Relaxed crystal structures

KBe4P3 (P4/mmm), relaxed in HSE06:
{"group": "P4/mmm", "cell": {"a": 3.625, "c": 9.542}, "sites": [["K", "1a", 0, 0, 0], ["Be", "4i", 0, 0.5, 0.3531], ["P", "1b", 0, 0, 0.5], ["P", "2h", 0.5, 0.5, 0.2318]]}
